Relaxed point defects in Ti2CN (P4/mmm)

Each is one defect in a periodic cell, named by the atoms that it adds and removes. Nearby atoms may have rearranged, and its site needn't be the most stable one. Unless it was free, the lattice is the bulk crystal's, which may come from another functional.

Ca in place of one Ti atom (C18CaN18Ti35), relaxed in r2SCAN:
72
Lattice="-3.0246 -3.0246 8.5501 6.0492 -6.0492 4.2751 3.0246 9.0738 0" pbc="T T T"
Ca 0 0 0
N 1.512 4.537 0
C 3.025 -3.025 2.138
C 3.023 0.001 2.138
Ti 4.537 1.512 2.138
C 3.03 3.029 2.145
Ti 1.514 4.536 2.135
Ti 4.542 4.542 2.141
C 3.025 6.051 2.137
Ti 1.514 -1.513 2.158
Ti 1.519 1.519 2.158
C 0 0.002 2.267
N 4.448 -4.453 4.276
Ti 3.012 -3.007 4.28
Ti 6.047 -3.015 4.276
N -1.512 -1.512 4.275
N 1.502 -1.506 4.284
N 4.524 -1.521 4.273
Ti 0.008 0.005 4.309
Ti 3.024 0.001 4.28
Ti 6.029 -0.014 4.271
N 7.475 1.424 4.272
N 1.514 1.52 4.283
N 4.535 1.512 4.272
Ti 0 3.025 4.275
Ti 3.029 3.02 4.275
Ti 6.037 3.026 4.275
N 1.519 4.532 4.267
N 4.532 4.537 4.275
Ti 3.026 6.046 4.276
Ti 1.512 -4.537 6.413
Ti 4.532 -4.532 6.437
C -0.001 -3.024 6.413
C 3.018 -3.022 6.42
C 6.048 -3.026 6.413
Ti -1.508 -1.508 6.396
Ti 1.509 -1.508 6.421
Ti 4.529 -1.518 6.411
C 0.003 0.006 6.427
C 3.025 0 6.413
C 6.046 -0.006 6.399
Ti 1.52 1.518 6.414
Ti 4.54 1.508 6.404
Ti 7.557 1.508 6.43
C 0.001 3.026 6.412
C 3.031 3.022 6.405
C 6.05 3.024 6.412
Ti 1.518 4.532 6.388
Ti 3.023 -6.046 8.549
Ti 3.021 -3.02 8.55
N 4.535 -1.52 8.542
Ti 3.025 -0.001 8.545
Ti 6.041 -0.005 8.517
N 4.547 1.506 8.541
Ti 0.002 3.015 8.549
Ti 3.038 3.007 8.546
N 1.601 4.453 8.549
N 1.517 -4.537 8.55
N 4.531 -4.532 8.558
Ti 0.012 -3.026 8.55
N 1.514 -1.512 8.553
N -1.425 -1.424 8.554
Ti 0.021 0.014 8.555
N 1.525 1.521 8.552
C 6.049 -0.002 10.558
C 3.024 -6.051 10.688
Ti 1.507 -4.542 10.684
Ti 4.536 -4.536 10.69
C 3.019 -3.029 10.68
Ti 4.53 -1.519 10.667
C 3.026 -0.001 10.687
Ti 4.535 1.513 10.667

Ca in place of one C atom (C17CaN18Ti36), relaxed in r2SCAN:
72
Lattice="-3.0246 -3.0246 8.5501 6.0492 -6.0492 4.2751 3.0246 9.0738 0" pbc="T T T"
N 1.514 4.539 0.013
Ti 1.75 -1.741 2.128
Ca 0 0 2.138
C 2.982 -0.003 2.138
Ti 1.746 1.737 2.147
Ti 1.512 4.537 2.138
Ti 4.548 4.504 2.141
C 3.035 6.101 2.133
C 3.083 3.072 2.153
N -1.492 -1.486 4.233
N 1.482 -1.476 4.248
Ti 6.027 -0.041 4.238
N 4.568 -4.573 4.302
Ti 6.044 -3.063 4.295
Ti 3.025 -3.025 4.275
N 4.529 -1.518 4.273
Ti 2.995 0.002 4.26
N 1.495 1.494 4.255
N 4.537 1.512 4.275
N 7.579 1.53 4.295
Ti -0.008 2.991 4.259
Ti 6.079 3.023 4.29
Ti 3.047 3.066 4.312
N 1.51 4.535 4.262
N 4.544 4.543 4.277
Ti 3.03 6.087 4.256
Ti 0.001 0.013 4.621
Ti 4.299 -4.308 6.423
C 6.039 -3.076 6.417
C -0.001 -3.025 6.414
C 2.96 -2.981 6.421
Ti -1.512 -1.512 6.413
Ti 4.526 -1.48 6.409
C 3.017 0.001 6.419
C 5.991 -0.048 6.397
Ti 7.328 1.288 6.403
Ti 4.486 1.518 6.399
C 0 3.025 6.413
C 3.027 3.028 6.41
C 6.092 3.027 6.412
Ti 1.53 4.518 6.361
Ti 4.475 4.536 6.399
Ti 1.514 -1.514 6.456
C -0.006 0.012 6.501
Ti 1.526 1.54 6.451
Ti 3.048 -6.039 8.532
N 4.557 -4.555 8.531
N 4.523 -1.514 8.543
Ti 0.022 0.03 8.548
N 4.537 1.503 8.534
Ti 3.059 3.007 8.51
N 1.512 -4.537 8.55
Ti -0.023 -3.035 8.568
Ti 2.99 -3.007 8.59
N -1.532 -1.539 8.592
N 1.512 -1.503 8.566
Ti 3.025 0 8.55
Ti 6.027 -0.03 8.552
N 1.526 1.514 8.557
Ti 0.008 3.059 8.566
N 1.492 4.555 8.569
Ti 4.523 -1.54 10.649
C 6.055 -0.012 10.6
Ti 4.535 1.514 10.644
C 3.026 -6.049 10.686
Ti 1.575 -4.536 10.701
Ti 4.519 -4.518 10.74
C 3.022 -3.028 10.691
Ti 1.563 -1.518 10.701
C 3.033 -0.001 10.682
C 3.089 2.981 10.68
Ti 6.049 -0.013 12.479

Ca in place of one N atom (C18CaN17Ti36), relaxed in r2SCAN:
72
Lattice="-3.0246 -3.0246 8.5501 6.0492 -6.0492 4.2751 3.0246 9.0738 0" pbc="T T T"
N 1.503 4.479 0.005
Ti 1.512 -1.482 2.097
C 0.02 0.024 2.087
C 2.992 0.038 2.102
C 3.002 3.005 2.103
Ti 1.51 4.513 2.118
C 3.026 6.048 2.132
Ti 4.558 4.569 2.184
Ti 1.51 1.523 2.499
Ti 3.083 6.027 4.24
N 4.576 -4.54 4.276
Ti 2.953 -3.012 4.266
Ti 5.763 -2.77 4.279
N 1.497 -1.5 4.277
N 4.452 -1.443 4.282
Ti 0 0 4.275
Ti 3.036 -0.034 4.299
Ti 6.03 0.04 4.273
N 7.477 1.441 4.265
N 4.518 1.522 4.282
Ti 8.806 2.749 4.268
Ti 5.992 3.025 4.264
Ti 3.051 3.074 4.301
N 1.512 4.537 4.275
N 4.537 4.533 4.275
N 1.51 1.529 4.367
Ti -1.51 -1.523 6.051
Ti 4.557 -4.537 6.37
C -0.018 -3.002 6.447
C 3.025 -3.025 6.413
C 6.067 -3.048 6.378
C 3.023 0.006 6.421
C 6.039 -0.007 6.41
Ti 1.532 1.535 6.381
Ti 4.537 1.512 6.413
Ti 7.542 1.489 6.444
C -0.001 3.026 6.418
C 3.035 3.031 6.415
C 6.051 3.019 6.404
Ti 4.561 4.523 6.365
Ti 1.514 4.561 6.432
Ti 1.492 -1.512 6.455
Ti 4.512 -1.498 6.46
C -0.02 -0.024 6.463
Ti 3.013 -6.015 8.526
N 1.597 -4.607 8.543
N 4.552 -4.549 8.548
Ti 0.286 -3.279 8.546
N 1.473 -1.509 8.549
Ti 6.023 -0.05 8.524
N 4.556 1.503 8.543
N 7.564 1.496 8.458
N 1.522 4.595 8.545
Ti 3.096 -3.038 8.559
Ti 5.991 -3.002 8.585
Ca -1.512 -1.512 8.55
N 4.537 -1.508 8.55
Ti 3.082 -0.001 8.562
Ti 0.268 0.275 8.557
N 1.597 1.584 8.561
Ti 0 3.025 8.55
Ti 3.044 2.985 8.553
Ti 4.516 -1.545 10.641
C 3.057 -6.087 10.723
C 0.007 -6.044 10.687
Ti 4.537 -4.567 10.728
Ti 1.512 -4.537 10.688
C 3.018 -3.03 10.688
Ti 1.488 -1.505 10.66
C 3.025 0 10.688
C 6.071 0.019 10.722
Ti 4.561 1.505 10.715
